Relaxed structures: I41/amd Sn(110) on P6/mmm LaCu2(10-10)

4 cells of Sn(110) on 3 of LaCu2(10-10), with [1-1-1] along [1-210]; the film is strained by −2.3% and −3.7% in the plane and +2.6% along its normal. The learned potential PET-MAD placed the film on the substrate, for up to three pairs of terminations. DFT then relaxed up to 6 Å on each side of the interface, with the rest of the substrate held and the rest of the film rigid, and the same atoms of each slab alone.

The interface (24 Cu, 12 La and 24 Sn atoms), relaxed in r2SCAN+rVV10:
60
Lattice="0 4.2833 0 -11.5441 0 0 0 0 38.4" pbc="T T F"
La -11.54 4.275 6.563
La -7.692 4.275 6.563
La -3.844 4.275 6.563
Cu -9.615 2.136 7.483
Cu -5.767 2.136 7.483
Cu -1.919 2.136 7.483
Cu -9.614 4.28 8.766
Cu -5.766 4.28 8.766
Cu -1.918 4.28 8.766
La -7.701 2.135 10.045
La -3.853 2.135 10.045
La -0.005 2.135 10.045
Cu -9.62 0 11.244
Cu -5.772 0 11.244
Cu -1.924 0 11.244
Cu -9.62 2.142 12.48
Cu -5.772 2.142 12.48
Cu -1.924 2.142 12.48
La -7.696 0 13.717
La -3.848 0 13.717
La 0 0 13.717
Cu -9.626 2.149 14.948
Cu -5.787 2.145 14.949
Cu -1.952 2.131 14.941
Cu -9.639 0.005 16.193
Cu -5.808 0.006 16.211
Cu -1.97 4.269 16.172
La -0.06 2.13 17.446
La -3.917 2.122 17.467
La -7.723 2.163 17.476
Cu -9.628 4.267 18.638
Cu -2.041 4.251 18.603
Cu -5.797 0.015 18.675
Cu -2.045 2.074 19.983
Cu -9.663 2.155 19.987
Cu -5.841 2.158 20.091
Sn -0.079 0.055 20.307
Sn -3.907 4.22 20.484
Sn -7.696 4.271 20.458
Sn -1.55 2.831 22.429
Sn -9.798 1.396 22.497
Sn -6.08 1.905 22.717
Sn -4.091 3.909 23.602
Sn -8.304 3.568 23.82
Sn -0.576 0.72 24.284
Sn -3.104 1.7 25.632
Sn -6.335 0.624 25.702
Sn -10.463 2.851 25.778
Sn -11.274 0.666 27.711
Sn -8.388 1.737 27.711
Sn -5.502 2.808 27.711
Sn -2.616 3.879 27.711
Sn -6.955 0.125 29.877
Sn -4.069 1.196 29.877
Sn -1.183 2.267 29.877
Sn -9.841 3.338 29.877
Sn -1.172 0.126 31.944
Sn -9.83 1.196 31.944
Sn -6.944 2.267 31.944
Sn -4.058 3.338 31.944

The slab of P6/mmm LaCu2(10-10) alone (24 Cu and 12 La atoms), relaxed in r2SCAN+rVV10:
36
Lattice="0 4.2833 0 -11.5441 0 0 0 0 26.88" pbc="T T F"
La -11.54 4.275 6.843
La -7.692 4.275 6.843
La -3.844 4.275 6.843
Cu -9.615 2.136 7.763
Cu -5.767 2.136 7.763
Cu -1.919 2.136 7.763
Cu -9.614 4.28 9.045
Cu -5.766 4.28 9.045
Cu -1.918 4.28 9.045
La -7.701 2.135 10.324
La -3.853 2.135 10.324
La -0.005 2.135 10.324
Cu -9.62 0 11.523
Cu -5.772 0 11.523
Cu -1.924 0 11.523
Cu -9.62 2.142 12.76
Cu -5.772 2.142 12.76
Cu -1.924 2.142 12.76
La -7.696 0 13.996
La -3.848 0 13.996
La 0 0 13.996
Cu -9.475 2.147 15.207
Cu -2.066 2.147 15.213
Cu -5.758 2.147 15.309
Cu -9.499 0.006 16.461
Cu -2.036 0.007 16.468
Cu -5.752 0.007 16.57
La -11.532 2.151 17.409
La -7.745 2.152 17.865
La -3.772 2.154 17.887
Cu -9.911 0.011 18.892
Cu -1.598 0.012 18.898
Cu -5.766 0.013 19.004
Cu -10.28 2.153 19.946
Cu -1.207 2.154 19.952
Cu -5.775 2.155 20.071

The strained slab of I41/amd Sn(110) alone (24 Sn atoms), relaxed in r2SCAN+rVV10:
24
Lattice="0 4.2833 0 -11.5441 0 0 0 0 24" pbc="T T F"
Sn -3.608 1.06 6.744
Sn -0.721 2.129 6.744
Sn -9.38 3.201 6.744
Sn -6.494 4.272 6.745
Sn -10.024 0.99 8.748
Sn -7.138 2.062 8.748
Sn -4.252 3.133 8.748
Sn -1.366 4.202 8.747
Sn -5.33 0.663 10.916
Sn -2.443 1.733 10.916
Sn -11.101 2.805 10.916
Sn -8.216 3.876 10.916
Sn -11.37 0.63 13.037
Sn -8.484 1.701 13.037
Sn -5.598 2.771 13.037
Sn -2.712 3.842 13.037
Sn -7.051 0.089 15.203
Sn -4.165 1.16 15.203
Sn -1.278 2.23 15.203
Sn -9.937 3.301 15.203
Sn -1.268 0.089 17.27
Sn -9.926 1.16 17.27
Sn -7.04 2.231 17.27
Sn -4.154 3.301 17.27

The interface (24 Cu, 12 La and 24 Sn atoms), relaxed in r2SCAN+rVV10:
60
Lattice="0 4.2833 0 -11.5441 0 0 0 0 40.32" pbc="T T F"
Cu -9.625 4.272 7.253
Cu -5.777 4.272 7.253
Cu -1.929 4.272 7.253
La -7.699 2.132 8.391
La -3.851 2.132 8.391
La -0.003 2.132 8.391
Cu -9.617 4.283 9.632
Cu -5.769 4.283 9.632
Cu -1.921 4.283 9.632
Cu -9.619 2.142 10.819
Cu -5.771 2.142 10.819
Cu -1.923 2.142 10.819
La -7.696 0 12.062
La -3.848 0 12.062
La 0 0 12.062
Cu -9.62 2.142 13.298
Cu -5.772 2.142 13.298
Cu -1.924 2.142 13.298
Cu -9.62 0 14.535
Cu -5.772 0 14.535
Cu -1.924 0 14.535
La -7.733 2.135 15.725
La -3.815 2.155 15.723
La 0 2.141 15.81
Cu -5.778 0.005 16.929
Cu -1.817 0.013 17.033
Cu -9.726 4.272 17.037
Cu -5.776 2.148 18.165
Cu -9.7 2.13 18.33
Cu -1.846 2.155 18.325
La -3.868 0.032 19.28
La -7.679 4.265 19.293
La -0.003 4.281 19.724
Cu -5.756 2.154 20.642
Cu -9.519 2.033 20.815
Cu -2.048 2.243 20.805
Sn -5.778 0.014 22.183
Sn -2.605 0.128 22.268
Sn -8.944 4.143 22.28
Sn -0.015 2.153 22.543
Sn -5.777 2.158 24.261
Sn -0.011 0.021 24.635
Sn -8.559 1.175 24.817
Sn -3.01 3.178 24.839
Sn -4.412 0.586 26.749
Sn -7.169 3.757 26.744
Sn -1.43 1.606 26.752
Sn -10.139 2.726 26.756
Sn -10.111 0.564 28.844
Sn -7.225 1.635 28.844
Sn -4.339 2.705 28.844
Sn -1.453 3.776 28.844
Sn -5.792 0.023 31.01
Sn -2.906 1.093 31.01
Sn -0.02 2.164 31.01
Sn -8.678 3.235 31.01
Sn -0.009 0.023 33.077
Sn -8.667 1.094 33.077
Sn -5.781 2.165 33.077
Sn -2.895 3.235 33.077

The slab of P6/mmm LaCu2(10-10) alone (24 Cu and 12 La atoms), relaxed in r2SCAN+rVV10:
36
Lattice="0 4.2833 0 -11.5441 0 0 0 0 26.88" pbc="T T F"
Cu -9.625 4.272 6.78
Cu -5.777 4.272 6.78
Cu -1.929 4.272 6.78
La -7.699 2.132 7.918
La -3.851 2.132 7.918
La -0.003 2.132 7.918
Cu -9.617 4.283 9.159
Cu -5.769 4.283 9.159
Cu -1.921 4.283 9.159
Cu -9.619 2.142 10.347
Cu -5.771 2.142 10.347
Cu -1.923 2.142 10.347
La -7.696 0 11.589
La -3.848 0 11.589
La 0 0 11.589
Cu -9.62 2.142 12.825
Cu -5.772 2.142 12.825
Cu -1.924 2.142 12.825
Cu -9.62 0 14.062
Cu -5.772 0 14.062
Cu -1.924 0 14.062
La -7.697 2.142 15.27
La -3.849 2.142 15.27
La -0.001 2.142 15.27
Cu -9.621 0.001 16.544
Cu -5.773 0.001 16.544
Cu -1.925 0.001 16.544
Cu -9.621 2.143 17.743
Cu -5.773 2.143 17.743
Cu -1.925 2.143 17.743
La -7.698 0.001 18.947
La -3.85 0.001 18.947
La -0.002 0.001 18.947
Cu -9.622 2.142 20.121
Cu -5.774 2.142 20.121
Cu -1.926 2.142 20.121

The interface (24 Cu, 12 La and 24 Sn atoms), relaxed in r2SCAN+rVV10:
60
Lattice="0 4.2833 0 -11.5441 0 0 0 0 40.32" pbc="T T F"
Cu -9.618 2.134 6.985
Cu -5.77 2.134 6.985
Cu -1.922 2.134 6.985
Cu -9.62 4.275 8.032
Cu -5.772 4.275 8.032
Cu -1.924 4.275 8.032
La -7.695 2.139 9.252
La -3.847 2.139 9.252
La 0.001 2.139 9.252
Cu -9.621 4.282 10.485
Cu -5.773 4.282 10.485
Cu -1.925 4.282 10.485
Cu -9.62 2.142 11.708
Cu -5.772 2.142 11.708
Cu -1.924 2.142 11.708
La -7.696 0 12.945
La -3.848 0 12.945
La 0 0 12.945
Cu -9.62 2.142 14.181
Cu -5.772 2.142 14.181
Cu -1.924 2.142 14.181
Cu -9.573 4.268 15.404
Cu -1.94 4.268 15.382
Cu -5.754 4.264 15.469
La -11.502 2.076 16.577
La -7.644 2.097 16.684
La -3.86 2.085 16.68
Cu -1.937 4.187 17.82
Cu -9.427 4.198 17.854
Cu -5.808 4.214 17.986
Cu -9.43 2.045 19.113
Cu -1.898 2.037 19.07
Cu -5.847 2.061 19.245
La -11.414 4.129 19.955
La -3.752 4.167 20.319
La -7.758 4.194 20.534
Sn -1.497 1.933 21.827
Sn -5.673 2.07 21.999
Sn -10.02 1.998 22.067
Sn -2.643 4.012 23.461
Sn -9.425 4.146 23.935
Sn -6.442 4.231 23.891
Sn -4.26 1.842 25.109
Sn -0.49 3.502 25.253
Sn -8.61 2.262 27.042
Sn -11.411 1.333 27.068
Sn -5.855 3.356 27.075
Sn -2.88 0.115 27.152
Sn -8.758 0.128 29.186
Sn -5.872 1.199 29.186
Sn -2.986 2.27 29.186
Sn -0.1 3.34 29.186
Sn -1.553 0.658 31.352
Sn -10.211 1.729 31.352
Sn -7.325 2.799 31.352
Sn -4.439 3.87 31.352
Sn -7.314 0.658 33.419
Sn -4.428 1.729 33.419
Sn -1.542 2.8 33.419
Sn -10.2 3.87 33.419

The slab of P6/mmm LaCu2(10-10) alone (24 Cu and 12 La atoms), relaxed in r2SCAN+rVV10:
36
Lattice="0 4.2833 0 -11.5441 0 0 0 0 26.88" pbc="T T F"
Cu -9.618 2.134 6.886
Cu -5.77 2.134 6.886
Cu -1.922 2.134 6.886
Cu -9.62 4.275 7.933
Cu -5.772 4.275 7.933
Cu -1.924 4.275 7.933
La -7.695 2.139 9.153
La -3.847 2.139 9.153
La 0.001 2.139 9.153
Cu -9.621 4.282 10.385
Cu -5.773 4.282 10.385
Cu -1.925 4.282 10.385
Cu -9.62 2.142 11.609
Cu -5.772 2.142 11.609
Cu -1.924 2.142 11.609
La -7.696 0 12.845
La -3.848 0 12.845
La 0 0 12.845
Cu -9.62 2.142 14.082
Cu -5.772 2.142 14.082
Cu -1.924 2.142 14.082
Cu -9.619 0 15.302
Cu -5.771 0 15.302
Cu -1.923 0 15.302
La -7.695 2.142 16.522
La -3.847 2.142 16.522
La 0.001 2.142 16.522
Cu -9.619 0.001 17.776
Cu -5.771 0.001 17.776
Cu -1.923 0.001 17.776
Cu -9.618 2.143 19.056
Cu -5.77 2.143 19.056
Cu -1.922 2.143 19.056
La -7.695 0.001 20.025
La -3.847 0.001 20.025
La 0 0.001 20.025
